Relaxed structures: R-3m Ti8C5(01-12) on I4/mmm TiAl3(001)

2 cells of Ti8C5(01-12) on 5 of TiAl3(001), with [20-2-1] along [120]; the film is strained by −0.7% and −1.4% in the plane and +0.6% along its normal. The learned potential PET-MAD placed the film on the substrate, for up to three pairs of terminations. DFT then relaxed up to 6 Å on each side of the interface, with the rest of the substrate held and the rest of the film rigid, and the same atoms of each slab alone.

The interface (45 Al, 30 C and 63 Ti atoms), relaxed in r2SCAN+rVV10:
138
Lattice="3.8156 7.6313 0 -7.6313 3.8156 0 0 0 38.4" pbc="T T F"
Al -3.816 1.908 7.324
Al 0 1.908 7.324
Al -5.726 3.818 7.323
Al -1.91 3.818 7.323
Al 1.906 3.818 7.323
Al -3.816 5.724 7.324
Al 0 5.724 7.324
Al -1.91 7.633 7.323
Al 1.906 7.633 7.323
Al -3.816 9.539 7.324
Al -1.908 1.907 9.422
Ti -7.63 3.814 9.363
Ti -3.815 3.814 9.363
Ti 0.001 3.814 9.363
Al -5.724 5.723 9.422
Al -1.908 5.723 9.422
Al 1.907 5.723 9.422
Ti -3.815 7.63 9.363
Ti 0.001 7.63 9.363
Al -1.908 9.539 9.422
Al -3.816 1.907 11.509
Al 0 1.907 11.509
Al -5.724 3.816 11.508
Al -1.909 3.816 11.508
Al 1.907 3.816 11.508
Al -3.816 5.723 11.509
Al 0 5.723 11.509
Al -1.909 7.632 11.508
Al 1.907 7.632 11.508
Al -3.816 9.538 11.509
Al 0.005 0.021 13.637
Ti -1.914 1.922 13.617
Al -3.83 3.816 13.644
Al 0.015 3.811 13.645
Ti -5.717 5.726 13.633
Ti -1.907 5.709 13.62
Ti 1.917 5.732 13.616
Al -3.812 7.623 13.636
Al -0.005 7.636 13.636
Ti -1.914 9.542 13.617
Al -1.902 3.799 15.733
Al 0.014 5.722 15.716
Al -1.921 7.617 15.737
Al 1.911 7.69 15.715
Al -3.79 9.549 15.704
Al 0.046 1.937 15.776
Al -5.743 3.844 15.775
Al -3.848 5.701 15.769
Al -5.692 7.608 15.758
Al -0.04 9.553 15.759
Al 1.978 5.736 17.62
Al -1.982 5.673 17.7
Al -1.838 1.963 17.772
Ti 3.708 7.655 17.824
Al -1.959 9.609 17.827
Ti -3.826 3.694 17.942
Ti -3.742 7.64 17.889
Ti 0.114 3.989 18.001
Ti -0.038 7.586 17.982
Al -5.75 5.665 18.281
C -4.742 2.794 20.067
C -0.097 7.483 20.122
Ti -6.589 3.642 20.202
C 0.668 4.528 20.16
Ti -1.073 5.613 20.197
Ti -2.99 1.737 20.265
Ti 1.71 6.432 20.261
Ti -5.071 7.464 20.302
Ti -1.955 8.449 20.285
Ti -0.109 2.595 20.381
Ti -3.946 4.735 20.411
C -5.854 5.548 20.361
Ti -4.824 2.695 22.297
Ti 0.846 4.595 22.329
Ti -0.091 7.525 22.287
C -2.974 1.753 22.414
Ti -5.821 5.623 22.428
C 1.777 6.515 22.394
C -4.902 7.488 22.445
C -2.025 8.455 22.391
Ti -1.124 0.806 22.511
C -0.115 2.7 22.465
Ti -2.043 3.632 22.518
C -3.94 4.623 22.472
Ti -3.016 6.57 22.514
Ti -3.965 9.351 22.497
Ti -2.926 1.778 24.531
C -1.066 0.807 24.601
Ti -0.175 2.697 24.608
C -2.014 3.673 24.604
Ti -3.855 4.651 24.611
C -2.956 6.545 24.606
Ti 1.854 6.552 24.59
Ti -4.822 7.515 24.553
Ti -2.06 8.432 24.585
C -3.916 9.401 24.593
Ti -6.829 3.652 24.659
Ti -1.1 5.573 24.657
Ti -0.985 0.802 26.7
Ti -1.976 3.72 26.699
Ti -2.893 6.525 26.7
Ti -3.884 9.444 26.699
C -0.091 2.725 26.774
Ti -4.898 2.751 26.828
C -6.761 3.679 26.761
C -3.899 4.638 26.769
Ti 0.826 4.659 26.828
Ti -5.824 5.546 26.828
C -1.038 5.587 26.761
C 1.825 6.545 26.769
Ti -0.1 7.454 26.828
C -1.999 8.448 26.774
Ti -2.984 1.759 28.935
C -4.84 2.731 28.928
Ti -0.026 2.745 28.91
Ti -6.688 3.705 28.884
Ti -3.93 4.624 28.901
C 0.883 4.639 28.928
C -5.794 5.593 28.929
Ti -0.964 5.613 28.884
Ti 1.793 6.532 28.901
Ti -4.892 7.482 28.935
C -0.07 7.5 28.929
Ti -1.934 8.469 28.91
Ti -1.081 0.855 31.017
Ti -4.773 2.701 30.99
Ti -2.006 3.626 31.018
Ti 0.95 4.609 30.99
Ti -5.758 5.655 30.991
Ti -2.989 6.578 31.017
Ti -0.035 7.562 30.991
Ti -3.914 9.349 31.018
C -2.92 1.78 31.091
C -4.828 7.503 31.091
C -0.091 2.726 31.153
C -3.865 4.645 31.161
C 1.859 6.553 31.161
C -1.999 8.449 31.153

The strained slab of R-3m Ti8C5(01-12) alone (30 C and 48 Ti atoms), relaxed in r2SCAN+rVV10:
78
Lattice="3.8156 7.6313 0 -7.6313 3.8156 0 0 0 24" pbc="T T F"
C -4.916 2.727 6.529
C 0.807 4.635 6.529
C -5.864 5.57 6.529
C -0.141 7.478 6.529
Ti -6.702 3.711 6.649
Ti -0.979 5.619 6.649
Ti -3.095 1.734 6.683
Ti -0.068 2.742 6.726
Ti -4.028 4.602 6.724
Ti 1.695 6.51 6.724
Ti -5.003 7.457 6.683
Ti -1.976 8.466 6.726
Ti -4.861 2.703 8.734
Ti 0.862 4.61 8.734
Ti -5.834 5.622 8.734
Ti -0.111 7.53 8.734
Ti -1.135 0.84 8.802
C -2.994 1.767 8.773
C -0.122 2.725 8.768
Ti -2.063 3.625 8.802
C -3.949 4.629 8.769
C 1.775 6.537 8.769
Ti -3.043 6.563 8.802
C -4.902 7.491 8.773
C -2.029 8.448 8.768
Ti -3.971 9.348 8.802
C -1.061 0.822 10.923
Ti -2.921 1.791 10.863
Ti -0.181 2.705 10.918
C -2.017 3.682 10.922
Ti -3.858 4.66 10.918
C -2.969 6.545 10.923
Ti 1.865 6.567 10.918
Ti -4.829 7.515 10.863
Ti -2.089 8.429 10.918
C -3.924 9.406 10.922
Ti -6.833 3.666 10.98
Ti -1.11 5.574 10.98
Ti -0.99 0.81 13.023
Ti -1.981 3.729 13.022
Ti -2.898 6.534 13.023
Ti -3.889 9.452 13.022
C -0.096 2.733 13.096
C -6.766 3.687 13.084
C -3.903 4.646 13.091
C -1.043 5.595 13.084
C 1.82 6.554 13.091
C -2.004 8.457 13.096
Ti -4.902 2.76 13.15
Ti 0.821 4.667 13.15
Ti -5.828 5.555 13.151
Ti -0.105 7.463 13.151
Ti -0.031 2.754 15.232
Ti -6.692 3.713 15.207
Ti -3.935 4.632 15.224
Ti -0.969 5.621 15.207
Ti 1.789 6.54 15.224
Ti -1.938 8.477 15.232
Ti -2.989 1.767 15.257
C -4.845 2.739 15.25
C 0.878 4.647 15.25
C -5.798 5.601 15.251
Ti -4.896 7.491 15.257
C -0.075 7.509 15.251
Ti -1.086 0.864 17.34
Ti -4.778 2.71 17.312
Ti -2.011 3.634 17.341
Ti 0.946 4.617 17.312
Ti -5.763 5.663 17.314
Ti -2.994 6.587 17.34
Ti -0.039 7.571 17.314
Ti -3.919 9.358 17.341
C -2.925 1.788 17.413
C -4.833 7.511 17.413
C -0.096 2.734 17.475
C -3.869 4.653 17.483
C 1.854 6.561 17.483
C -2.003 8.458 17.475

The interface (45 Al, 30 C and 63 Ti atoms), relaxed in r2SCAN+rVV10:
138
Lattice="3.8156 7.6313 0 -7.6313 3.8156 0 0 0 38.4" pbc="T T F"
Al -3.816 1.908 7.342
Al 0 1.908 7.342
Al -5.726 3.818 7.342
Al -1.91 3.818 7.342
Al 1.906 3.818 7.342
Al -3.816 5.724 7.342
Al 0 5.724 7.342
Al -1.91 7.633 7.342
Al 1.906 7.633 7.342
Al -3.816 9.539 7.342
Al -1.908 1.907 9.441
Ti -7.63 3.814 9.382
Ti -3.815 3.814 9.382
Ti 0.001 3.814 9.382
Al -5.724 5.723 9.441
Al -1.908 5.723 9.441
Al 1.907 5.723 9.441
Ti -3.815 7.63 9.382
Ti 0.001 7.63 9.382
Al -1.908 9.539 9.441
Al -3.816 1.907 11.528
Al 0 1.907 11.528
Al -5.724 3.816 11.527
Al -1.909 3.816 11.527
Al 1.907 3.816 11.527
Al -3.816 5.723 11.528
Al 0 5.723 11.528
Al -1.909 7.632 11.527
Al 1.907 7.632 11.527
Al -3.816 9.538 11.528
Al -3.788 3.813 13.645
Al 0.003 3.792 13.644
Ti -5.717 5.707 13.646
Ti -1.89 5.728 13.645
Ti 1.894 5.718 13.642
Al -3.814 7.632 13.649
Al 3.792 7.629 13.645
Al 0.002 7.657 13.647
Ti -1.911 9.555 13.642
Ti -1.905 1.908 13.657
Al -5.719 3.804 15.681
Al -3.75 5.714 15.744
Al 0.01 5.721 15.685
Al -0.035 1.852 15.791
Al -3.77 1.958 15.807
Al -1.851 3.769 15.797
Al -5.727 7.578 15.75
Al -1.896 7.7 15.752
Al 1.856 7.67 15.801
Al -3.878 9.551 15.763
Al -5.731 5.549 17.637
Al -1.731 5.706 17.644
Al 1.733 5.747 17.691
Al -1.886 9.715 17.686
Ti 0.202 3.632 18.01
Ti -3.636 4.014 18.023
Ti 3.662 7.454 18.004
Ti -3.813 7.62 17.959
Ti -0.195 7.797 18.023
Al -1.914 1.894 18.318
C 0.827 3.048 20.096
C 3.069 6.8 20.125
C -3.838 7.626 20.115
C -3.1 4.656 20.152
Ti 1.968 4.819 20.237
Ti -4.87 5.803 20.159
Ti -2.024 6.585 20.162
C -0.835 8.316 20.208
Ti -2.805 9.432 20.24
Ti -0.014 1.14 20.29
Ti -1.141 3.793 20.344
Ti 1.146 7.627 20.297
C -1.908 1.873 20.439
Ti -3.806 2.664 20.358
Ti 0.896 2.977 22.347
Ti -3.863 7.682 22.26
C -3.853 2.836 22.435
C -1.011 3.861 22.418
Ti -2.927 4.71 22.385
C 1.89 4.804 22.355
Ti 2.9 6.613 22.369
Ti -1.009 8.611 22.414
C -2.871 9.517 22.369
Ti -1.949 1.991 22.469
Ti -5.735 3.762 22.458
Ti -0.023 5.709 22.453
Ti -3.908 2.909 24.518
C 0.917 2.894 24.532
Ti -0.972 3.9 24.499
Ti 1.839 4.819 24.466
C 2.828 6.703 24.543
Ti -2.885 9.593 24.482
Ti 0.01 0.957 24.612
C -5.767 3.841 24.558
C -2.909 4.801 24.555
Ti -4.83 5.715 24.613
C -0.034 5.753 24.558
Ti -1.916 6.683 24.618
Ti 0.896 7.611 24.617
C -0.997 8.606 24.559
C -0.047 1.001 26.717
Ti 0.926 2.848 26.717
Ti -5.789 3.922 26.664
Ti -2.93 4.884 26.726
C -4.817 5.771 26.718
Ti -0.066 5.83 26.664
C -1.955 6.724 26.717
Ti 2.794 6.792 26.726
C 0.907 7.679 26.718
Ti -0.981 8.571 26.717
Ti -1.937 1.901 26.785
Ti -3.845 7.625 26.785
Ti -0.096 1.035 28.822
Ti -4.801 5.825 28.823
Ti -2.004 6.758 28.822
Ti 0.922 7.732 28.823
C -1.96 1.969 28.894
Ti -3.829 2.903 28.889
C 0.898 2.935 28.879
Ti -1.026 3.84 28.89
C -2.909 4.816 28.874
Ti 1.895 4.811 28.889
C 2.814 6.724 28.874
C -3.868 7.693 28.894
C -1.01 8.658 28.879
Ti -2.933 9.564 28.89
Ti 0.879 2.993 30.913
Ti -2.894 4.768 30.908
Ti 2.829 6.676 30.908
Ti -1.029 8.716 30.913
Ti -1.989 2.056 30.976
Ti -5.747 3.792 30.991
Ti -0.024 5.7 30.991
Ti -3.896 7.779 30.976
C -3.876 2.93 31.127
C -1.006 3.886 31.126
C 1.847 4.838 31.127
C -2.914 9.609 31.126

The strained slab of R-3m Ti8C5(01-12) alone (30 C and 48 Ti atoms), relaxed in r2SCAN+rVV10:
78
Lattice="3.8156 7.6313 0 -7.6313 3.8156 0 0 0 24" pbc="T T F"
C 0.951 2.81 6.52
C -2.885 4.778 6.514
C 2.839 6.686 6.515
C -0.957 8.534 6.52
Ti -0.079 0.967 6.628
C -1.921 1.888 6.556
Ti -4.75 5.769 6.627
Ti -1.987 6.69 6.628
C -3.829 7.612 6.556
Ti 0.973 7.677 6.628
Ti -3.774 2.817 6.676
Ti -0.996 3.742 6.676
Ti 1.949 4.724 6.676
Ti -2.904 9.466 6.676
Ti -1.942 1.951 8.723
C -3.833 2.852 8.741
C -0.971 3.806 8.741
C 1.891 4.76 8.741
Ti -3.85 7.674 8.723
C -2.879 9.53 8.741
Ti 0.918 2.908 8.757
Ti -5.72 3.745 8.787
Ti -2.857 4.694 8.753
Ti 0.003 5.653 8.787
Ti 2.867 6.602 8.753
Ti -0.989 8.632 8.757
Ti -3.88 2.894 10.845
Ti -0.958 3.867 10.845
Ti 1.843 4.801 10.845
Ti -2.866 9.591 10.845
C 0.93 2.873 10.911
C -5.748 3.829 10.913
C -2.885 4.78 10.909
C -0.025 5.737 10.913
C 2.838 6.687 10.909
C -0.978 8.596 10.911
Ti 0.017 0.945 10.974
Ti -4.813 5.694 10.975
Ti -1.891 6.668 10.974
Ti 0.91 7.602 10.975
Ti -5.772 3.902 13.02
Ti -0.048 5.81 13.02
C -0.029 0.981 13.073
Ti -1.92 1.881 13.141
Ti 0.944 2.827 13.073
Ti -2.912 4.864 13.082
C -4.799 5.751 13.074
C -1.937 6.704 13.073
Ti 2.811 6.772 13.082
Ti -3.828 7.605 13.141
C 0.924 7.659 13.074
Ti -0.964 8.551 13.073
Ti -0.079 1.015 15.178
Ti -3.811 2.883 15.245
C 0.915 2.914 15.235
Ti -1.008 3.82 15.246
C -2.892 4.796 15.23
Ti 1.913 4.791 15.245
Ti -4.783 5.804 15.179
Ti -1.986 6.738 15.178
C 2.832 6.704 15.23
Ti 0.94 7.712 15.179
C -0.992 8.638 15.235
Ti -2.916 9.544 15.246
C -1.942 1.949 15.25
C -3.85 7.673 15.25
Ti -1.971 2.036 17.332
Ti 0.897 2.973 17.269
Ti -5.729 3.772 17.346
Ti -2.876 4.748 17.264
Ti -0.006 5.68 17.346
Ti 2.847 6.655 17.264
Ti -3.879 7.759 17.332
Ti -1.011 8.696 17.269
C -3.859 2.91 17.482
C -0.989 3.866 17.482
C 1.865 4.818 17.482
C -2.896 9.589 17.482

The interface (45 Al, 30 C and 63 Ti atoms), relaxed in r2SCAN+rVV10:
138
Lattice="3.8156 7.6313 0 -7.6313 3.8156 0 0 0 38.4" pbc="T T F"
Al -3.818 3.811 7.309
Al -0.002 3.811 7.309
Al -3.818 7.626 7.309
Al -0.002 7.627 7.309
Al 3.814 7.626 7.309
Ti -1.91 1.902 7.414
Ti -5.726 5.718 7.414
Ti -1.91 5.718 7.414
Ti 1.906 5.718 7.414
Ti -1.91 9.534 7.414
Al -3.817 1.909 9.459
Al -0.001 1.909 9.459
Al -5.727 3.814 9.459
Al -1.912 3.814 9.459
Al 1.904 3.814 9.459
Al -3.817 5.724 9.459
Al -0.001 5.724 9.459
Al -1.912 7.63 9.459
Al 1.904 7.63 9.459
Al -3.817 9.54 9.459
Al -1.909 1.908 11.597
Al -5.725 5.723 11.597
Al -1.909 5.723 11.597
Al 1.906 5.723 11.597
Al -1.909 9.539 11.597
Ti 0 0 11.661
Ti -3.816 3.816 11.661
Ti 0 3.816 11.661
Ti -3.816 7.631 11.661
Ti 0 7.631 11.661
Al -0.007 1.909 13.738
Al -5.719 3.811 13.747
Al -3.808 5.729 13.748
Al -1.909 3.819 13.77
Al 1.905 3.828 13.751
Al -0.002 5.737 13.769
Al -1.904 7.638 13.768
Al 1.898 7.634 13.768
Al -3.816 9.541 13.771
Al -0.003 9.539 13.774
Al -0.013 0.035 15.813
Al 0.018 3.818 15.835
Ti -5.72 5.738 15.764
Al -0.005 7.64 15.848
Ti -1.945 1.945 15.935
Al -3.842 3.836 15.869
Ti -1.889 5.691 15.935
Al -3.804 7.61 15.856
Ti 1.946 5.737 15.973
Ti -1.941 9.549 15.951
Al 0.055 1.885 17.778
Al -5.715 3.988 17.822
Al 1.842 3.736 17.899
Al 0.183 5.738 17.93
Al -3.885 5.794 17.912
Al -1.878 7.442 17.916
Al 1.886 7.844 17.991
Al -1.905 3.78 18.131
Al -3.769 9.517 18.127
Al -0.281 9.612 18.05
C -4.696 2.643 20.138
C 1.003 4.641 20.086
Ti 0.063 2.868 20.239
C -1.842 3.671 20.193
C -3.75 9.405 20.188
Ti -3.79 4.484 20.29
Ti -0.965 5.591 20.341
Ti 1.962 6.448 20.291
Ti -4.661 7.5 20.34
Ti -1.881 8.52 20.326
Ti -2.748 1.753 20.356
Ti -6.648 3.649 20.35
Ti -4.692 2.744 22.347
Ti 1.021 4.669 22.32
C -2.799 1.764 22.436
C -6.623 3.652 22.439
Ti -1.902 3.693 22.359
C -3.768 4.61 22.432
C -0.905 5.567 22.432
C 1.956 6.526 22.435
C -4.724 7.492 22.431
Ti -3.815 9.414 22.36
Ti -0.919 0.757 22.518
Ti -5.636 5.551 22.495
Ti -2.839 6.484 22.51
Ti 0.09 7.461 22.509
Ti -3.789 4.681 24.537
Ti 1.933 6.587 24.542
C -0.91 0.817 24.606
Ti -2.798 1.713 24.597
Ti -6.649 3.741 24.6
C -5.679 5.591 24.6
Ti -0.928 5.645 24.597
C -2.821 6.543 24.603
Ti -4.71 7.437 24.593
C 0.044 7.497 24.602
Ti 0.062 2.682 24.655
Ti -1.849 8.403 24.657
Ti -0.895 0.875 26.699
Ti -5.732 5.641 26.7
Ti -2.803 6.599 26.699
Ti -0.009 7.549 26.7
C -2.822 1.786 26.773
Ti -4.757 2.709 26.828
C 0.035 2.746 26.761
C -6.639 3.704 26.768
Ti -1.825 3.68 26.827
Ti 0.967 4.617 26.828
C -0.915 5.611 26.768
C -4.73 7.51 26.773
C -1.873 8.469 26.761
Ti -3.733 9.404 26.827
Ti -2.845 1.851 28.909
C -4.738 2.76 28.928
Ti 0.012 2.82 28.884
Ti -6.631 3.67 28.901
C -1.876 3.714 28.927
Ti -3.767 4.616 28.934
C 0.986 4.668 28.928
Ti -0.908 5.578 28.901
Ti 1.956 6.524 28.934
Ti -4.753 7.574 28.909
Ti -1.896 8.544 28.884
C -3.784 9.437 28.927
Ti -0.952 0.795 31.017
Ti -4.71 2.826 30.991
Ti -1.94 3.75 30.989
Ti 1.014 4.734 30.991
Ti -5.632 5.596 31.017
Ti -2.86 6.518 31.017
Ti 0.091 7.504 31.017
Ti -3.848 9.474 30.989
C -3.789 4.679 31.09
C 1.935 6.587 31.09
C -2.822 1.787 31.152
C -6.654 3.735 31.16
C -0.93 5.643 31.16
C -4.729 7.51 31.152
